Relaxed crystal structures

SrPd2Pt3 (P6/mmm), relaxed in PBEsol:
{"group": "P6/mmm", "cell": {"a": 5.366, "c": 4.361}, "sites": [["Sr", "1a", 0, 0, 0], ["Pd", "2c", "1/3", "2/3", 0], ["Pt", "3g", 0.5, 0, 0.5]]}
